Relaxed crystal structures

Ba2OTe (R-3m), relaxed in r2SCAN+rVV10:
{"group": "R-3m", "cell": {"a": 4.358, "c": 22.159}, "sites": [["Te", "3a", 0, 0, 0], ["O", "3b", 0, 0, 0.5], ["Ba", "6c", 0, 0, 0.2312]]}

Ra2TeSe (R-3m), relaxed in r2SCAN+rVV10:
{"group": "R-3m", "cell": {"a": 4.953, "c": 24.354}, "sites": [["Te", "3a", 0, 0, 0], ["Se", "3b", 0, 0, 0.5], ["Ra", "6c", 0, 0, 0.2451]]}
